Relaxed surfaces of Ta3C2O (C2/m)

Miller indices refer to the conventional cell with roughly a = 10.5 Å, b = 3.1 Å, c = 8.9 Å, beta = 115.5°. A slab's termination, or an adsorbate's site, needn't be the most stable one. Unless it was free, the lattice is the bulk crystal's, which may come from another functional.

A (001) slab (8 C, 4 O and 12 Ta atoms), relaxed in r2SCAN with the first 10 atoms held:
24
Lattice="3.148 0 0 -1.574 5.3302 0 0 0 30.1736" pbc="T T F"
O 0 2.833 12.274
Ta 1.574 1.246 12.79
C 0 0 13.449
Ta 0 4.084 14.108
O 1.574 2.498 14.624
Ta 0 0.753 15.55
C 0 4.721 16.147
Ta 1.574 3.342 16.954
C 0 1.86 17.499
Ta 1.574 0.378 18.044
Ta 1.574 2.509 7.645
C 0 1.103 7.959
Ta 0 5.066 8.735
C 1.574 3.536 9.436
Ta 0 2.041 10.062
C 1.574 0.61 10.713
Ta 1.574 4.609 11.321
C 1.574 4.329 18.87
Ta 0 2.95 19.486
O 1.574 1.2 20.207
Ta 1.574 4.883 20.985
C 0 3.701 21.728
Ta 1.574 2.29 21.92
O 0 0.972 22.477

A (20-1) slab (16 C, 8 O and 24 Ta atoms), relaxed in r2SCAN:
48
Lattice="6.2959 0 0 1.574 8.2581 0 0 0 25.4856" pbc="T T F"
C 1.557 4.794 7.736
O 6.32 2.002 7.813
O 3.155 7.543 7.855
Ta 1.516 3.054 8.757
Ta 3.079 5.675 8.792
Ta 6.271 0.279 8.934
Ta 6.368 5.652 8.929
Ta 3.078 0.11 8.993
Ta 4.71 2.864 8.987
C 1.57 1.066 10.114
C 3.13 3.87 10.14
C 6.291 3.862 10.11
C 1.596 6.565 10.066
C 4.696 1.093 10.186
C 4.714 6.627 10.171
Ta 3.105 2.025 11.208
Ta 6.321 2.034 11.233
Ta 6.362 7.466 11.327
Ta 1.603 4.858 11.4
Ta 4.728 4.925 11.4
Ta 3.054 7.413 11.365
O 1.548 2.723 12.734
O 4.719 2.752 12.725
C 3.149 5.667 12.748
C 6.295 5.709 12.737
O 3.15 0.366 12.761
O 6.322 0.395 12.752
Ta 6.39 3.963 14.12
Ta 1.545 6.518 14.086
Ta 4.716 6.451 14.085
Ta 3.082 3.91 14.159
Ta 1.549 1.084 14.252
Ta 4.765 1.093 14.278
C 3.174 2.025 15.299
C 4.73 4.749 15.315
C 6.314 7.506 15.345
C 6.3 2.052 15.372
C 1.552 4.811 15.42
C 3.153 7.514 15.376
Ta 3.16 0.254 16.498
Ta 4.792 3.008 16.492
Ta 1.599 2.839 16.551
Ta 3.076 5.725 16.556
Ta 0.058 0.064 16.729
Ta 6.365 5.701 16.694
O 6.289 3.833 17.631
O 1.55 1.116 17.673
C 1.591 6.582 17.75

A (310) slab (20 C, 10 O and 30 Ta atoms), relaxed in r2SCAN:
60
Lattice="7.121 0 0 2.7845 8.4669 0 0 0 24.2054" pbc="T T F"
C 2.886 1.374 7.308
C 1.412 4.197 7.394
C 4.337 5.563 7.478
C 7.198 7.033 7.522
O 0.03 0.017 7.738
Ta 4.788 0.636 7.714
Ta 0.96 2.116 7.73
Ta 6.506 5.04 7.737
O 5.799 2.571 7.774
Ta 3.458 3.544 7.753
Ta 2.212 6.18 7.753
Ta 5.113 7.684 7.763
Ta 2.917 1.286 9.643
Ta 1.532 4.168 9.7
O 5.125 0.723 9.837
C 0.91 2.026 9.81
C 6.5 4.854 9.813
Ta 4.368 5.704 9.836
C 2.225 6.313 9.839
O 3.798 3.311 9.91
Ta 7.193 6.884 9.889
C 5.138 7.702 9.922
Ta 3.109 8.365 9.933
Ta 6.045 2.783 9.963
Ta 0.748 2.022 11.926
Ta 6.45 4.893 11.92
O 2.97 1.474 11.961
Ta 2.311 6.41 12.039
C 5.892 2.746 12.103
C 4.41 5.535 12.065
C 7.284 6.979 12.103
C 3.038 8.423 12.14
O 1.694 4.018 12.244
Ta 5.137 7.549 12.166
Ta 5.334 0.599 12.285
Ta 3.916 3.47 12.279
Ta 5.74 2.709 14.243
O 0.866 2.181 14.295
Ta 4.339 5.594 14.272
C 2.31 6.257 14.284
Ta 7.376 7.074 14.316
C 5.285 0.638 14.393
C 3.753 3.466 14.395
O 6.659 4.769 14.369
C 5.223 7.646 14.366
Ta 3.08 8.255 14.37
Ta 3.132 1.324 14.506
Ta 1.747 4.206 14.563
O 5.985 2.921 16.431
Ta 2.335 6.275 16.443
Ta 5.279 0.452 16.468
Ta 1.205 1.948 16.452
Ta 3.703 3.376 16.475
Ta 6.997 4.856 16.491
O 4.633 5.475 16.468
Ta 5.236 7.779 16.452
C 7.371 6.925 16.684
C 3.111 8.396 16.727
C 3.251 1.295 16.811
C 1.777 4.118 16.897
